Relaxed structures: amorphous SiO2/HfO2 with an oxide layer of 50% Ge and 50% Tb

Each slab has the added oxide between SiO2 below and HfO2 above. Learned potentials melted, quenched and relaxed it. DFT then relaxed only its middle, for up to 12 steps.

A slab (Ge4Hf24O110Si24Tb4), relaxed in r2SCAN:
166
Lattice="10.5 0 0 0 10.5 0 0 0 29" pbc="T T F"
O 3.506 0.895 5.167
O 6.03 0.002 5.295
O 0.724 1.404 5.318
O 8.492 1.073 5.395
O 3.828 8.836 5.606
Si 4.524 10.298 5.831
Si 2.151 1.126 6.05
Si 7.138 0.727 6.24
Si 9.848 1.529 6.175
O 7.426 4.479 6.224
O 1.508 7.546 6.168
O 4.62 3.964 6.28
O 1.972 4.996 6.377
O 9.909 5.659 6.458
O 9.697 3.078 6.581
Si 2.565 8.672 6.651
O 6.497 2.115 6.811
Si 0.924 6.165 6.842
O 1.912 10.171 6.772
O 2.488 2.455 6.946
Si 6.124 3.7 6.883
Si 3.104 3.962 6.947
Si 8.919 4.444 6.929
O 7.571 10.186 7.424
O 4.598 0.019 7.469
O 9.974 0.565 7.488
O 3.237 8.404 8.125
Si 8.942 10.105 8.306
O 6.092 4.233 8.426
O 3.309 4.565 8.412
O 0.801 6.593 8.411
O 8.658 4.427 8.548
O 9.435 8.549 8.541
Si 4.135 9.627 8.753
Si 0.112 7.759 9.311
Si 7.363 4.122 9.441
O 0.993 9.07 9.63
O 5.456 9.13 9.567
O 8.531 0.143 9.785
O 7.515 2.566 9.768
O 3.239 10.268 9.932
Si 3.175 4.313 10.007
O 2.636 2.796 10.249
O 2.127 5.411 10.643
Si 8.179 1.438 10.693
O 7.404 5.076 10.737
O 10.334 6.913 10.677
Si 1.944 9.678 10.747
O 4.614 4.415 10.772
O 6.942 7.649 11.104
Si 5.677 8.644 11.104
O 10.296 4.306 11.208
O 9.612 1.839 11.316
Si 0.656 5.658 11.293
O 1.511 0.491 11.553
Ge 2.563 1.869 11.73
O 4.383 7.858 11.669
O 7.071 1.31 11.844
Si 7.169 6.231 11.856
O 2.02 8.498 11.856
O 4.196 1.417 12.21
Si 10.304 2.999 12.178
O 5.816 9.786 12.233
Si 4.944 4.492 12.376
Si 5.714 0.876 12.623
O 5.801 5.833 12.642
O 1.346 2.742 12.698
Si 3.308 8.267 12.811
O 0.851 5.932 12.932
O 3.433 4.418 12.99
O 8.322 6.407 12.962
O 5.768 3.313 13.095
O 9.383 3.218 13.464
Ge 2.346 5.515 13.755
O 3.45 9.526 13.801
O 3.171 7.037 13.87
O 6.027 0.947 14.23
O 9.759 8.864 14.226
Hf 9.356 6.958 14.518
Hf 6.036 2.957 15.068
Si 9.491 3.506 15.061
O 9.817 5.081 15.229
O 5.047 4.716 15.422
O 2.159 4.903 15.382
O 7.938 3.243 15.617
Tb 6.845 9.602 15.581
O 10.418 2.316 15.709
Hf 2.98 9.345 15.745
Tb 10.265 10.328 15.685
O 8.095 7.622 15.91
O 1.433 8.134 15.953
O 1.928 0.455 16.164
O 4.872 8.722 16.211
Ge 3.647 5.05 16.329
O 8.283 0.436 16.421
O 4.957 2.034 16.443
O 3.421 6.467 17.346
Tb 1.522 2.356 17.453
O 3.321 3.869 17.646
O 10.094 9.014 17.737
Tb 8.192 2.377 17.829
O 6.329 3.753 17.849
O 10.098 6.428 17.751
O 6.525 6.513 17.882
Hf 1.223 7.645 17.929
O 2.998 8.945 17.941
O 6.771 9.027 17.854
O 10.133 3.503 17.967
Hf 8.342 7.485 18.006
Hf 4.965 7.798 18.086
Ge 4.94 2.511 18.191
O 3.533 1.444 18.631
O 6.172 1.34 18.734
O 1.108 0.757 18.956
Hf 10.138 4.89 19.323
O 1.502 6.148 19.308
O 8.578 0.798 19.366
Hf 6.588 5.039 19.386
Hf 2.906 10.272 19.42
Hf 3.109 4.981 19.471
O 8.372 6.078 19.497
Hf 10.098 10.082 19.459
Hf 6.837 10.199 19.465
O 4.748 6.223 19.616
O 4.88 9.157 19.748
O 4.792 3.549 19.826
O 8.279 3.636 19.858
O 1.469 3.656 19.864
O 8.409 8.739 19.851
O 1.306 8.807 19.855
O 3.1 4.753 21.512
O 6.605 4.752 21.508
O 10.115 4.753 21.512
O 3.109 10.002 21.52
O 6.613 10.003 21.522
O 10.114 10.004 21.516
O 3.112 2.226 21.713
O 6.616 2.227 21.71
O 10.114 2.226 21.715
O 3.108 7.477 21.714
O 6.609 7.477 21.705
O 10.108 7.478 21.708
Hf 1.363 3.344 22.001
Hf 4.862 3.343 21.994
Hf 8.366 3.341 21.997
Hf 1.358 8.594 22.001
Hf 4.86 8.594 22.004
Hf 8.36 8.594 22
Hf 3.114 0.757 23.104
Hf 6.615 0.76 23.104
Hf 10.114 0.755 23.104
Hf 3.106 6.005 23.098
Hf 6.607 6.007 23.093
Hf 10.108 6.008 23.098
O 1.365 1.906 23.531
O 4.866 1.906 23.523
O 8.364 1.907 23.531
O 1.359 4.714 23.474
O 4.855 4.713 23.463
O 8.359 4.716 23.464
O 1.355 7.157 23.527
O 4.86 7.154 23.526
O 8.356 7.156 23.525
O 1.361 9.963 23.476
O 4.862 9.964 23.477
O 8.367 9.964 23.474

A slab (Ge4Hf24O110Si24Tb4), relaxed in r2SCAN:
166
Lattice="10.5 0 0 0 10.5 0 0 0 29" pbc="T T F"
O 4.682 3.587 5.133
O 3.889 1.062 5.217
O 7.399 4.626 5.245
O 5.248 6.187 5.21
O 4.439 8.883 5.307
O 0.279 1.008 5.649
O 2.062 2.992 5.569
Si 5.783 4.693 5.628
O 9.86 3.636 5.821
Si 3.622 2.554 5.856
O 8.658 9.953 5.905
O 9.553 6.292 5.979
Si 5.192 7.603 6.005
Si 4.602 10.347 6.014
Si 0.587 2.57 6.141
Si 8.778 4.847 6.145
O 6.201 0.14 6.181
O 6.732 8.081 6.282
O 0.325 8.695 6.416
Si 10.162 10.208 6.447
Si 7.301 9.563 6.684
Si 10.303 7.266 7.07
O 5.727 4.439 7.22
O 4.367 7.405 7.375
O 3.867 2.398 7.475
O 4.069 10.345 7.559
O 8.222 4.952 7.692
O 1.017 6.368 7.686
O 0.714 2.523 7.757
O 10.142 0.188 8.001
O 9.318 7.638 8.314
O 7.586 9.566 8.287
Si 6.739 4.906 8.378
Si 4.22 1.172 8.501
O 5.854 1.371 8.805
Si 10.347 1.604 8.768
O 8.722 2.052 8.802
Si 4.479 6.776 8.848
Si 1.477 5.894 9.15
O 5.918 6.076 9.091
O 3.159 5.957 9.232
Si 8.493 8.637 9.274
Si 7.217 2.057 9.461
O 6.808 3.666 9.474
O 1.248 4.383 9.549
O 3.462 1.286 9.9
O 4.685 7.995 9.985
O 0.694 6.92 10.117
O 0.476 1.692 10.231
O 7.441 7.863 10.24
O 9.453 9.448 10.274
O 1.6 9.335 10.643
Tb 2.739 3.467 10.683
O 7.418 1.166 10.826
Si 6.035 7.993 10.998
Tb 3.496 9.912 11.248
Si 0.181 9.396 11.336
O 5.857 9.581 11.486
Si 0.142 6.496 11.587
O 9.331 5.663 11.666
Si 0.353 1.768 11.909
Si 6.997 0.197 12.06
O 5.769 6.923 12.149
O 1.914 2.217 12.238
O 3.965 4.694 12.161
O 1.41 5.665 12.156
O 0.131 0.192 12.318
O 10.409 8.054 12.339
O 9.819 2.769 12.516
O 6.812 4.293 12.821
O 8.027 9.734 12.808
Ge 5.493 5.322 12.909
O 6.277 1.216 13.075
O 3.576 0.174 13.21
O 2.983 7.865 13.301
Tb 8.844 4.529 13.462
Hf 2.699 5.866 13.598
O 8.342 6.767 13.973
Hf 8.929 8.485 14.11
Tb 3.181 2.225 14.193
O 1.986 4.063 14.396
Si 6.477 1.904 14.529
O 4.67 5.572 14.499
Hf 3.261 9.279 14.641
O 5.246 2.949 14.707
O 7.943 2.517 14.826
O 1.256 6.274 14.998
O 5.037 8.939 15.289
O 10.05 10.467 15.301
O 2.378 0.603 15.441
O 6.145 0.793 15.65
O 9.668 4.495 15.841
O 7.611 9.119 15.759
O 9.978 7.945 15.989
O 2.114 8.479 16.091
Si 6.125 9.752 16.136
Ge 0.836 0.735 16.23
Hf 1.139 4.388 16.213
Si 0.983 7.377 16.163
O 3.187 3.314 16.423
Hf 5.084 4.346 16.39
O 0.383 2.417 16.455
Hf 8.626 2.982 16.685
O 6.909 3.912 16.912
Hf 9.163 9.574 17.043
O 4.938 6.032 17.369
O 1.03 6.308 17.389
O 8.589 1.049 17.474
O 5.811 9.803 17.7
O 0.608 10.201 17.658
Ge 3.015 2.983 18.221
O 1.752 4.237 18.343
O 2.387 1.421 18.471
O 4.615 3.683 18.502
O 8.724 9.402 18.904
O 8.847 3.12 19.004
Hf 5.227 5.774 19.272
O 1.613 8.133 19.285
Hf 1.555 6.175 19.371
Hf 8.681 0.775 19.495
O 5.538 7.683 19.534
Hf 1.695 10.119 19.486
Hf 5.403 9.596 19.645
Ge 8.729 4.534 19.994
O 7.185 5.362 20.018
O 10.198 5.549 20.079
O 3.393 5.837 20.092
O 3.604 10.342 20.084
O 6.849 0.469 20.188
O 0.044 0.559 20.208
O 1.715 4.307 21.822
O 5.213 4.307 21.822
O 8.709 4.309 21.825
O 1.724 9.557 21.818
O 5.225 9.557 21.823
O 8.72 9.559 21.819
O 1.717 1.586 22.012
O 5.218 1.585 22.019
O 8.717 1.589 22.016
O 1.718 6.836 22.016
O 5.22 6.836 22.018
O 8.719 6.836 22.017
Hf 3.467 0.472 22.302
Hf 6.968 0.472 22.305
Hf 10.467 0.474 22.298
Hf 3.468 5.723 22.303
Hf 6.967 5.721 22.306
Hf 10.467 5.723 22.305
Hf 1.714 3.058 23.405
Hf 5.214 3.06 23.407
Hf 8.714 3.059 23.409
Hf 1.721 8.31 23.404
Hf 5.222 8.309 23.409
Hf 8.721 8.31 23.406
O 3.462 1.914 23.828
O 6.966 1.912 23.833
O 10.467 1.911 23.829
O 3.463 4.357 23.78
O 6.958 4.354 23.783
O 10.46 4.354 23.779
O 3.47 7.166 23.828
O 6.972 7.162 23.834
O 10.471 7.163 23.832
O 3.472 9.608 23.779
O 6.973 9.606 23.781
O 10.47 9.605 23.771

A slab (Ge4Hf24O110Si24Tb4), relaxed in r2SCAN:
166
Lattice="10.5 0 0 0 10.5 0 0 0 29" pbc="T T F"
O 6.337 0.711 5.24
O 6.951 3.549 5.17
O 4.456 2.57 5.541
O 8.089 6.135 5.496
O 9.718 8.455 5.553
Si 6.037 2.273 5.682
O 7.079 8.586 5.722
O 1.895 8.942 5.704
O 0.237 0.528 5.847
Si 7.242 4.876 6.143
Si 8.378 7.651 6.088
Si 0.393 9.435 6.146
O 2.039 2.406 6.177
O 3.613 6.975 6.232
O 4.548 9.423 6.212
Si 6.135 9.835 6.161
O 5.799 5.492 6.536
Si 3.227 8.515 6.559
O 9.952 2.892 6.668
Si 0.662 1.818 6.753
Si 3.451 2.865 6.796
O 3.433 4.455 7.078
Si 4.321 5.8 7.102
O 6.229 2.314 7.279
O 8.01 4.345 7.487
O 8.595 7.397 7.675
O 6.647 10.227 7.659
O 0.296 9.447 7.759
Si 8.977 3.139 7.951
O 2.76 8.645 8.133
O 3.767 2.085 8.214
Si 6.831 1.205 8.28
O 0.946 1.65 8.364
O 8.358 1.677 8.382
O 4.397 6.359 8.599
Si 1.286 8.733 8.821
O 0.512 7.299 8.997
Si 9.352 7.272 9.102
O 9.873 3.576 9.19
O 5.952 1.432 9.618
Si 4.343 1.604 9.643
Si 0.635 2.647 9.623
O 1.869 3.706 9.679
O 8.902 5.891 9.78
O 3.741 0.148 9.974
O 6.334 5.101 9.965
Si 4.924 5.889 10.055
O 8.788 8.462 10.075
O 1.605 9.281 10.348
Si 7.774 5.223 10.734
O 3.76 5.109 10.829
O 8.378 0.464 10.881
O 3.894 2.561 10.873
Si 2.852 3.807 10.927
O 0.383 1.954 11.014
O 5.172 7.129 11.008
Si 8.066 9.462 11.145
Si 2.87 9.968 11.124
O 6.447 9.314 11.264
O 8.181 3.884 11.447
O 7.6 6.404 11.892
Si 5.344 8.381 11.942
O 3.855 9.012 12.039
Tb 8.989 2.042 12.099
O 1.919 3.952 12.247
O 2.437 0.512 12.287
O 8.619 8.948 12.635
O 10.474 6.856 12.753
Ge 8.806 7.248 12.77
O 5.815 8.066 13.523
O 2.568 6.547 13.558
Si 1.883 0.36 13.788
Ge 1.498 3.322 13.79
O 0.848 1.67 13.919
O 7.853 1.683 13.943
Ge 1.182 7.549 13.851
O 1.248 9.334 13.905
O 8.151 6.643 14.4
O 3.152 3.462 14.504
O 5.555 5.695 14.563
Si 6.502 6.988 14.585
O 0.394 4.324 14.682
O 2.946 0.586 15.034
O 5.387 0.831 14.964
Hf 3.64 5.644 14.986
Si 6.869 1.595 15.147
O 0.514 7.145 15.427
O 6.143 3.057 15.634
Tb 4.497 9.306 15.669
Hf 4.181 2.275 15.794
Hf 9.624 5.522 15.78
O 3.452 7.369 15.905
O 6.445 7.776 15.988
O 7.472 0.78 16.427
O 8.436 4.127 16.405
O 3.32 4.65 16.754
O 8.818 6.685 17.331
Tb 1.68 7.616 17.326
O 2.856 2.088 17.381
O 2.897 9.583 17.352
O 0.527 5.43 17.488
O 5.632 9.526 17.59
O 5.375 2.111 17.67
Hf 6.946 3.701 17.691
O 0.334 9.404 17.681
O 0.415 2.295 17.767
O 6.124 5.622 17.822
Hf 1.804 3.884 17.926
Hf 1.573 0.509 18.034
Hf 7.068 7.611 17.992
Ge 6.809 0.437 18.069
O 7.938 9.561 18.467
O 7.835 1.861 18.656
O 3.262 7.04 18.818
O 8.5 4.214 19.07
Hf 4.609 5.655 19.22
Hf 9.685 5.845 19.155
Tb 4.162 9.145 19.205
Hf 4.269 2.188 19.327
Hf 9.616 2.468 19.298
Hf 9.697 9.07 19.297
O 3.204 3.982 19.355
O 2.921 0.614 19.53
O 5.745 7.444 19.649
O 8.434 7.39 19.614
O 0.527 7.476 19.6
O 0.15 0.501 19.68
O 5.744 0.536 19.666
O 5.746 3.828 19.684
O 0.513 4.042 19.708
O 4.599 2.229 21.371
O 9.851 2.228 21.365
O 4.6 5.728 21.372
O 9.851 5.729 21.366
O 4.601 9.227 21.371
O 9.851 9.228 21.367
O 1.878 2.223 21.567
O 7.126 2.224 21.567
O 1.878 5.724 21.565
O 7.127 5.724 21.566
O 1.879 9.224 21.563
O 7.128 9.223 21.567
Hf 0.765 3.973 21.85
Hf 0.765 7.473 21.849
Hf 0.766 0.473 21.85
Hf 6.015 0.472 21.856
Hf 6.014 3.974 21.855
Hf 6.014 7.473 21.855
Hf 3.351 2.222 22.956
Hf 8.603 2.223 22.951
Hf 3.35 5.723 22.955
Hf 8.602 5.723 22.952
Hf 3.35 9.222 22.954
Hf 8.603 9.222 22.953
O 4.646 0.475 23.328
O 9.898 0.477 23.323
O 4.646 3.975 23.329
O 9.898 3.975 23.322
O 4.646 7.476 23.329
O 9.899 7.476 23.324
O 2.206 0.473 23.378
O 7.458 0.473 23.379
O 2.205 3.974 23.377
O 7.458 3.974 23.377
O 2.205 7.473 23.377
O 7.457 7.473 23.38

A slab (Ge4Hf24O110Si24Tb4), relaxed in r2SCAN:
166
Lattice="10.5 0 0 0 10.5 0 0 0 29" pbc="T T F"
O 7.549 8.555 5.136
O 9.002 6.321 5.317
O 10.416 8.448 5.273
O 5.518 10.246 5.48
O 6.22 2.295 5.667
Si 8.935 7.883 5.677
O 3.552 1.296 5.777
O 8.865 1.651 5.861
O 2.024 6.709 5.93
O 2.268 9.375 5.889
O 0.997 1.225 6.006
O 8.237 4.099 6.127
O 0.493 4.634 6.076
Si 5.123 1.172 6.158
Si 1.264 8.144 6.176
Si 6.49 9.203 6.215
Si 9.44 5.14 6.345
Si 2.34 0.419 6.412
Si 7.66 2.62 6.379
Si 10.136 1.412 6.831
Si 1.809 5.321 6.796
O 3.163 4.462 7.098
O 5.609 8.139 7.07
O 8.773 8.165 7.285
O 7.305 10.165 7.263
O 9.89 0.076 7.709
O 0.75 8.021 7.725
O 5.156 1.197 7.795
O 9.471 5.821 7.823
O 10.246 2.674 7.859
O 2.434 0.303 8.021
O 7.465 2.416 7.983
Si 8.641 9.618 7.987
O 1.423 5.681 8.349
O 5.323 3.706 8.496
Si 4.047 4.688 8.49
O 4.529 6.225 8.502
Si 0.167 6.698 8.522
Si 5.025 7.752 8.546
Si 6.013 2.256 8.692
O 3.753 8.69 8.963
Si 2.931 10.028 9.386
Si 10.129 2.809 9.489
O 6.244 7.824 9.582
O 8.308 9.46 9.555
O 3.401 4.372 9.915
O 9.126 4.01 9.968
O 3.877 0.617 10.108
O 1.092 3.221 10.069
O 10.347 6.987 10.053
O 9.673 1.439 10.22
O 6.163 1.837 10.221
Si 7.164 8.783 10.499
O 1.891 9.627 10.594
Si 2.156 4.121 10.849
Si 5.221 0.762 10.959
O 5.994 9.86 11.104
O 1.615 5.53 11.451
Si 0.344 6.582 11.546
Ge 8.868 4.236 11.689
Si 9.461 1.18 11.839
O 7.755 8.181 11.818
O 2.694 3.203 12.115
O 7.239 4.421 12.117
Si 1.305 9.513 12.139
O 0.266 0.269 12.321
O 8.053 0.67 12.297
O 9.742 5.652 12.309
O 0.724 7.978 12.273
O 4.758 1.312 12.407
O 9.745 2.801 12.406
Si 3.903 2.53 13.036
Tb 6.937 9.483 13.355
O 2.384 9.653 13.383
O 4.894 3.643 13.617
O 6.098 6.934 13.8
Hf 6.434 4.977 13.879
Tb 0.986 2.973 14.071
O 3.046 2.09 14.332
O 8.665 9.714 14.519
O 4.824 9.372 14.559
Si 3.212 9.418 14.793
O 7.887 4.233 14.975
O 10.074 1.933 15.11
O 5.105 5.293 15.511
Hf 5.126 7.312 15.518
O 3.045 7.913 15.47
O 1.716 4.127 15.745
Tb 3.846 3.558 15.898
Ge 8.739 8.785 15.914
Hf 8.611 2.747 16.035
O 2.713 10.419 16.03
O 7.252 1.321 16.107
O 10.128 7.839 16.071
O 7.051 7.976 16.06
Tb 1.438 7.695 17.224
Ge 1.924 0.594 17.468
O 2.749 5.843 17.498
O 8.38 9.513 17.537
O 2.215 2.333 17.617
O 4.911 2.391 17.606
O 10.024 3.149 17.555
O 5.21 6.873 17.575
O 0.633 9.966 17.711
O 0.144 5.972 17.806
Hf 6.576 1.055 17.913
Hf 1.317 4.346 17.866
O 5.626 9.716 17.876
O 7.471 3.092 17.983
O 7.732 6.051 18.063
Hf 6.882 8.011 18.162
Ge 7.06 4.6 18.77
O 2.953 0.453 18.942
Hf 3.991 6.196 19.049
O 3.047 8.033 18.987
O 8.192 0.925 19.184
O 3.019 4.213 19.248
Hf 9.658 9.758 19.239
Hf 3.821 2.388 19.259
Hf 9.351 2.652 19.382
Hf 9.475 6.291 19.369
Hf 4.309 9.506 19.397
O 5.532 4.64 19.582
O 8.326 8.037 19.561
O 0.286 7.977 19.677
O 0.164 1.04 19.802
O 5.371 0.999 19.796
O 0.336 4.326 19.776
O 5.569 7.903 19.827
O 8.331 4.464 19.957
O 4.357 2.704 21.431
O 9.609 2.708 21.422
O 4.358 6.201 21.431
O 9.609 6.2 21.421
O 4.362 9.701 21.429
O 9.612 9.7 21.421
O 1.637 2.696 21.623
O 6.883 2.7 21.626
O 1.637 6.196 21.625
O 6.886 6.199 21.627
O 1.639 9.697 21.62
O 6.886 9.699 21.622
Hf 0.527 0.945 21.905
Hf 5.774 0.949 21.915
Hf 0.523 4.447 21.908
Hf 5.771 4.45 21.916
Hf 0.526 7.945 21.906
Hf 5.775 7.95 21.915
Hf 3.107 2.695 23.015
Hf 8.361 2.699 23.009
Hf 3.108 6.195 23.015
Hf 8.362 6.197 23.01
Hf 3.109 9.695 23.013
Hf 8.363 9.698 23.007
O 1.962 0.944 23.437
O 4.404 0.949 23.387
O 7.217 0.948 23.436
O 9.656 0.951 23.375
O 1.961 4.444 23.438
O 7.215 4.449 23.44
O 4.402 4.45 23.39
O 9.655 4.452 23.382
O 1.962 7.947 23.437
O 4.404 7.948 23.386
O 9.657 7.948 23.378
O 7.216 7.95 23.438

A slab (Ge4Hf24O110Si24Tb4), relaxed in r2SCAN:
166
Lattice="10.5 0 0 0 10.5 0 0 0 29" pbc="T T F"
O 5.884 4.93 5.145
O 6.747 2.186 5.232
O 7.482 9.965 5.298
O 4.007 6.961 5.43
O 6.456 7.503 5.443
O 4.28 2.982 5.594
O 2.08 8.963 5.638
O 2.395 1.121 5.714
Si 5.82 3.424 5.801
O 1.711 3.65 5.798
O 1.597 6.34 5.767
Si 5.43 6.338 5.873
Si 7.099 0.85 6.098
Si 2.645 7.499 6.119
Si 7.484 8.54 6.109
Si 2.865 2.581 6.234
O 9.919 5.189 6.217
O 8.898 7.745 6.156
Si 1.023 4.974 6.409
Si 1.762 10.338 6.468
O 0.201 0.15 6.798
O 5.765 0.5 6.998
Si 9.241 6.435 7.046
O 8.332 1.097 7.118
O 6.34 3.605 7.342
O 5.428 6.012 7.488
O 7.943 5.783 7.738
O 2.886 7.628 7.724
O 7.07 8.876 7.658
O 3.097 2.569 7.834
Si 9.657 0.679 7.928
O 2.472 10.2 7.912
O 1.308 4.886 8.011
Si 6.574 5.019 8.125
O 10.321 6.966 8.168
Si 6.027 9.979 8.248
Si 3.154 8.936 8.646
O 10.076 2.051 8.723
O 4.735 9.194 8.776
Si 0.635 5.882 9.107
O 9.34 10.082 9.068
O 6.646 0.342 9.444
Si 3.279 2.542 9.433
O 6.347 4.949 9.688
O 4.178 1.264 9.854
O 10.164 4.973 9.999
O 4.019 3.832 10.088
Si 0.257 2.019 10.184
O 1.833 2.425 10.207
O 1.653 6.523 10.182
O 2.594 8.867 10.161
Si 5.685 1.108 10.48
Si 5.52 4.025 10.715
O 0.003 8.444 10.684
Si 9.638 9.808 10.659
O 6.255 2.582 10.758
O 0.264 0.555 10.926
Si 1.51 7.95 10.942
O 10.036 2.866 11.365
Si 9.724 4.489 11.473
O 8.218 4.98 11.559
O 8.492 9.725 11.739
O 5.656 0.207 11.784
O 5.545 4.636 12.21
O 1.709 7.966 12.549
O 0.124 4.929 12.738
Tb 1.496 1.581 12.946
Ge 7.11 5.189 12.917
O 3.642 1.172 13.202
Si 5.041 0.336 13.284
O 7.029 6.813 13.409
Tb 7.411 8.887 13.513
O 2.335 3.703 13.556
Ge 0.741 8.697 13.843
O 0.605 10.39 13.755
O 7.872 3.97 13.918
O 5.247 9.391 13.876
Si 0.893 4.291 14.039
O 6.059 1.405 14.095
O 9.658 7.958 14.26
O 0.238 2.847 14.578
Tb 4.142 2.979 14.689
O 5.718 4.52 15.191
O 0.859 5.362 15.212
O 1.454 8.234 15.364
Ge 7.436 4.08 15.638
O 7.272 10.083 15.613
Si 6.484 1.018 15.718
O 2.478 1.672 15.695
Hf 10.194 6.825 15.905
O 7.531 2.295 16.067
O 8.617 5.375 16.069
O 3.969 6.725 16.079
O 4.917 1.391 16.166
Hf 0.657 2.176 16.52
O 3.66 3.837 16.915
Hf 2.854 8.019 16.877
Hf 5.012 5.312 16.957
Ge 3.344 0.869 17.082
O 3.863 9.716 17.203
O 8.907 7.463 17.338
O 9.631 1.276 17.359
O 6.79 4.263 17.47
O 1.035 7.152 17.489
O 1.571 0.684 17.733
Tb 7.532 9.101 17.7
O 6.661 0.689 17.822
O 1.198 3.601 17.804
O 6.229 6.997 17.763
O 9.056 3.95 18.212
Hf 8.07 2.22 18.309
Hf 8.117 5.786 18.268
O 3.962 1.689 18.658
Hf 3.053 3.684 18.858
O 3.279 7.531 18.851
O 4.456 5.166 18.993
O 9.115 9.771 19.06
Hf 0.166 0.348 19.355
O 9.884 5.934 19.412
Hf 1.078 7.186 19.448
Hf 5.501 0.6 19.46
Hf 5.22 7.082 19.525
Hf 0.072 3.898 19.558
O 6.054 9.114 19.582
O 9.554 2.083 19.783
O 6.788 2.015 19.938
O 1.827 5.299 19.889
O 6.952 5.924 19.947
O 1.33 9.164 19.927
O 1.706 2.458 19.98
O 0.353 0.4 21.587
O 5.605 0.398 21.589
O 0.349 3.888 21.598
O 5.6 3.887 21.591
O 0.352 7.386 21.587
O 5.603 7.388 21.585
O 2.878 0.39 21.778
O 8.128 0.394 21.785
O 2.874 3.886 21.791
O 8.125 3.891 21.794
O 2.874 7.384 21.776
O 8.125 7.392 21.782
Hf 1.758 2.138 22.077
Hf 7.01 2.141 22.079
Hf 1.758 5.635 22.076
Hf 7.01 5.64 22.074
Hf 1.762 9.138 22.064
Hf 7.012 9.142 22.073
Hf 4.344 0.387 23.169
Hf 9.597 0.391 23.172
Hf 4.345 3.885 23.174
Hf 9.594 3.89 23.18
Hf 4.343 7.385 23.164
Hf 9.594 7.391 23.169
O 5.634 2.139 23.548
O 0.384 5.642 23.548
O 5.633 5.639 23.541
O 0.386 9.142 23.532
O 5.633 9.138 23.536
O 0.386 2.137 23.551
O 3.194 2.133 23.603
O 8.446 2.14 23.608
O 3.195 5.64 23.6
O 8.444 5.645 23.602
O 3.195 9.135 23.59
O 8.447 9.141 23.6
